Relaxed structures: P21/c SrNb2O6(010) on F-43m InAs(110)

1 cell of SrNb2O6(010) on 3 of InAs(110), with [100] along [1-1-2]; the film is strained by −2.9% and −4.2% in the plane and +3.9% along its normal. The learned potential PET-MAD placed the film on the substrate, for up to three pairs of terminations. DFT then relaxed up to 6 Å on each side of the interface, with the rest of the substrate held and the rest of the film rigid, and the same atoms of each slab alone.

The interface (33 As, 33 In, 28 Nb, 84 O and 14 Sr atoms), relaxed in r2SCAN+rVV10:
192
Lattice="4.3047 6.0877 0 -8.6093 6.0877 0 0 0 57.6" pbc="T T F"
As -2.147 1.722 7.1
As -6.452 7.81 7.1
As -2.147 7.81 7.1
In 0.003 0.433 7.832
In -4.302 6.521 7.832
In 0.003 6.521 7.832
In -2.143 3.034 9.411
In -6.447 9.122 9.411
In -2.143 9.122 9.411
As -4.296 4.554 9.534
As 0.009 4.554 9.534
As -4.296 10.642 9.534
As -2.148 1.553 11.627
As -6.453 7.641 11.627
As -2.148 7.641 11.627
In 0.003 0.021 11.686
In -4.301 6.109 11.686
In 0.003 6.109 11.686
In -2.152 3.044 13.803
In 2.152 3.044 13.803
As -4.305 4.566 13.803
As 0 4.566 13.803
In -2.152 9.132 13.803
As -4.305 10.653 13.803
In 0 0 15.955
As -2.152 1.522 15.955
In -4.305 6.088 15.955
In 0 6.088 15.955
As -6.457 7.61 15.955
As -2.152 7.61 15.955
In -2.152 3.044 18.108
In 2.152 3.044 18.108
As -4.305 4.566 18.108
As 0 4.566 18.108
In -2.152 9.132 18.108
As -4.305 10.653 18.108
In 0 0 20.26
As -2.152 1.522 20.26
In -4.305 6.088 20.26
In 0 6.088 20.26
As -6.457 7.61 20.26
As -2.152 7.61 20.26
In -2.152 3.044 22.412
In 2.152 3.044 22.412
As -4.305 4.566 22.412
As 0 4.566 22.412
In -2.152 9.132 22.412
As -4.305 10.653 22.412
In -4.283 6.096 24.529
As -6.44 7.598 24.54
As -2.101 1.503 24.585
In 0.018 6.101 24.551
As -2.14 7.639 24.621
In -4.264 12.112 24.631
As -4.258 4.454 26.618
As 0.101 4.474 26.652
In -6.342 9.027 26.75
In -2.076 3.009 26.766
In -2.161 9.114 26.856
As -4.282 10.685 26.88
In -4.266 6.392 28.319
In 0.11 6.363 28.416
In 0.051 0.343 28.867
As -6.306 7.754 29.016
As -2.182 1.741 29.068
As -2.08 7.609 29.087
O 4.117 6.119 31.066
O 1.729 3.013 31.381
O 1.186 5.727 31.39
O -0.987 2.824 31.864
O -2.122 10.52 31.911
O -4.396 7.335 31.951
Nb 2.338 7.208 32.064
Nb 0.347 4.181 32.25
Sr -1.754 7.852 32.328
Nb -3.554 11.447 32.527
Nb -5.715 8.368 32.65
Sr -4.159 4.995 32.843
O -4.769 10.023 32.859
O 0.891 7.958 32.966
O -0.945 5.366 33.085
O -6.973 6.962 33.202
O 3.186 6.509 33.531
O 1.166 3.706 33.816
O -2.84 6.722 34.188
O -1.04 9.255 34.192
O -2.641 3.905 34.452
O -5.233 8.3 34.733
O -3.339 11.011 34.724
Nb -1.446 5.315 35.113
Sr 0.357 1.769 35.218
O -5.037 5.612 35.243
Nb 0.736 8.441 35.152
O -0.176 6.754 35.31
Sr 2.852 4.618 35.464
Nb -3.992 7.21 35.611
Nb -1.92 10.209 35.586
O -2.093 1.722 36.131
O -0.436 4.129 36.161
O -2.825 8.622 36.27
O -4.425 3.183 36.602
O -2.558 5.867 36.574
O -0.149 0.212 37.05
O 1.678 2.791 37.054
O 1.519 5.529 37.408
O -6.411 4.779 37.512
O -4.7 7.186 37.525
Nb 0.32 4.128 38.094
Nb 2.426 7.1 38.093
Sr -1.383 7.582 38.077
O -4.652 9.903 38.138
O -0.809 2.605 38.432
Sr -4.08 4.923 38.486
Nb -5.781 8.38 38.477
Nb -3.581 11.496 38.477
O -0.765 5.323 39.043
O 0.947 7.736 39.054
O -6.985 6.984 39.162
O 1.466 3.632 39.519
O 3.293 6.209 39.52
O -1.01 9.254 39.95
O -2.838 6.676 39.954
O -2.677 3.938 40.307
O -5.069 8.369 40.426
O -3.355 10.776 40.412
Sr 0.224 1.883 40.982
Nb -1.475 5.338 40.993
O -5.118 5.65 41.038
Nb 0.724 8.453 40.991
O -0.348 6.859 41.33
Sr 2.925 4.542 41.391
Nb -3.993 7.165 41.375
Nb -1.885 10.134 41.379
O -0.396 4.142 41.947
O -2.108 1.734 41.959
O -2.786 8.57 42.064
O -4.456 3.256 42.417
O -2.627 5.833 42.415
O -0.149 0.212 42.852
O 1.678 2.791 42.857
O 1.519 5.529 43.211
O -6.411 4.779 43.315
O -4.7 7.186 43.328
Nb 0.32 4.128 43.897
Nb 2.426 7.1 43.896
Sr -1.383 7.582 43.88
O -4.652 9.903 43.941
O -0.809 2.605 44.234
Sr -4.08 4.923 44.288
Nb -5.781 8.38 44.28
Nb -3.581 11.496 44.28
O -0.765 5.323 44.845
O 0.947 7.736 44.856
O -6.985 6.984 44.965
O 1.466 3.632 45.321
O 3.293 6.209 45.323
O -2.932 6.66 45.788
O -1.027 9.351 45.786
O -2.631 3.897 46.093
O -5.055 8.384 46.239
O -3.357 10.78 46.234
Nb -1.443 5.282 46.772
Nb 0.766 8.403 46.775
Sr 0.304 1.824 46.941
O -0.421 6.901 47.085
Sr 2.674 4.712 47.151
O -5.257 5.757 47.174
Nb -3.997 7.214 47.249
Nb -1.907 10.169 47.246
O -2.125 1.508 47.664
O -0.21 4.22 47.662
O -2.786 8.576 47.923
O -4.398 3.234 48.182
O -2.592 5.784 48.182
O -6.579 8.88 48.636
O -4.34 12.045 48.637
O 1.366 5.639 49.221
O -6.354 4.535 49.398
O -4.468 7.199 49.398
O -0.612 2.471 49.494
Sr -1.207 7.457 49.501
Nb 0.236 4.152 49.842
Nb 2.39 7.198 49.843
Sr -3.805 4.729 49.944
Nb -5.78 8.365 50.183
Nb -3.588 11.463 50.184
O -1.156 5.119 50.521
O 1.015 8.188 50.521
O -4.429 9.738 50.639
O -6.718 6.792 50.906
O 1.411 3.487 51.108
O 3.411 6.314 51.109

The strained slab of P21/c SrNb2O6(010) alone (28 Nb, 84 O and 14 Sr atoms), relaxed in r2SCAN+rVV10:
126
Lattice="4.3047 6.0877 0 -8.6093 6.0877 0 0 0 33.6" pbc="T T F"
O -6.699 8.275 6.873
O -4.387 11.545 6.873
O 1.435 4.975 7.073
O -0.867 2.037 7.35
O -4.137 6.653 7.483
O -2.003 9.671 7.482
Nb 0.509 3.387 7.787
Nb 2.623 6.377 7.788
Sr -1.498 7.05 8.021
Nb -5.528 7.619 8.162
Nb -3.377 10.66 8.162
Sr -4.085 4.314 8.485
O -4.684 9.303 8.493
O -0.767 4.561 8.636
O 1.092 7.189 8.636
O -6.662 6.136 8.777
O 1.309 2.865 9.335
O 3.382 5.798 9.335
O -2.669 5.973 9.796
O -0.872 8.515 9.794
O -2.501 3.192 10.048
O -5.058 7.54 10.327
O -3.148 10.244 10.325
Nb -1.275 4.545 10.728
Nb 0.937 7.676 10.731
Sr 0.654 0.962 10.842
O -4.867 4.867 10.882
O -0.016 6.001 10.869
Sr -5.59 9.941 11.053
Nb -3.826 6.47 11.216
Nb -1.73 9.437 11.213
O -0.234 3.373 11.753
O 2.384 7.08 11.759
O -2.654 7.869 11.895
O -2.364 5.107 12.187
O 0.041 8.512 12.189
O -6.748 8.13 12.668
O -4.27 11.638 12.664
O 1.702 4.78 13.023
O -4.516 6.437 13.14
O -1.922 10.118 13.127
Nb 0.504 3.379 13.708
Nb 2.609 6.352 13.708
Sr -1.199 6.833 13.692
O -4.468 9.154 13.753
O -0.626 1.857 14.046
Sr -3.896 4.174 14.1
Nb -5.598 7.631 14.091
Nb -3.397 10.747 14.092
O -0.582 4.574 14.657
O 1.131 6.987 14.668
O -6.801 6.235 14.777
O 1.65 2.883 15.133
O 3.477 5.46 15.135
O -2.654 5.927 15.569
O -0.826 8.505 15.564
O -2.493 3.189 15.922
O -4.885 7.62 16.04
O -3.171 10.027 16.026
Sr 0.408 1.134 16.596
Nb -1.292 4.589 16.607
Nb 0.908 7.704 16.605
O -4.934 4.901 16.653
O -0.164 6.11 16.944
Nb -3.81 6.416 16.989
Nb -1.701 9.385 16.993
Sr -5.501 9.881 17.006
O -0.212 3.393 17.562
O 2.38 7.072 17.574
O -2.602 7.821 17.678
O -2.444 5.084 18.029
O 0.033 8.595 18.032
O -6.748 8.13 18.471
O -4.27 11.638 18.467
O 1.702 4.78 18.826
O -4.516 6.437 18.943
O -1.922 10.118 18.929
Nb 0.504 3.379 19.511
Nb 2.609 6.352 19.51
Sr -1.199 6.833 19.494
O -4.468 9.154 19.555
O -0.626 1.857 19.849
Sr -3.896 4.174 19.903
Nb -5.598 7.631 19.894
Nb -3.397 10.747 19.894
O -0.582 4.574 20.46
O 1.131 6.987 20.471
O -6.801 6.235 20.579
O 1.65 2.883 20.936
O 3.477 5.46 20.938
O -2.748 5.911 21.402
O -0.843 8.602 21.4
O -2.447 3.148 21.707
O -3.174 10.031 21.848
O -4.871 7.636 21.853
Nb -1.259 4.533 22.387
Nb 0.949 7.654 22.39
Sr 0.487 1.075 22.555
O -0.237 6.152 22.699
O -5.074 5.008 22.789
Sr -5.752 10.051 22.766
Nb -3.813 6.465 22.863
Nb -1.723 9.42 22.86
O -0.026 3.471 23.276
O 2.363 6.846 23.278
O -2.602 7.827 23.538
O -2.409 5.035 23.796
O 0.091 8.573 23.796
O -6.395 8.131 24.251
O -4.156 11.296 24.251
O 1.55 4.89 24.836
O -4.284 6.45 25.012
O -1.865 9.874 25.012
O -0.428 1.723 25.108
Sr -1.023 6.708 25.116
Nb 0.42 3.403 25.456
Nb 2.574 6.449 25.457
Sr -3.621 3.98 25.558
Nb -5.597 7.616 25.797
Nb -3.405 10.714 25.798
O -0.973 4.37 26.135
O 1.199 7.439 26.135
O -4.245 8.989 26.253
O -6.534 6.043 26.52
O 1.595 2.738 26.722
O 3.595 5.565 26.724
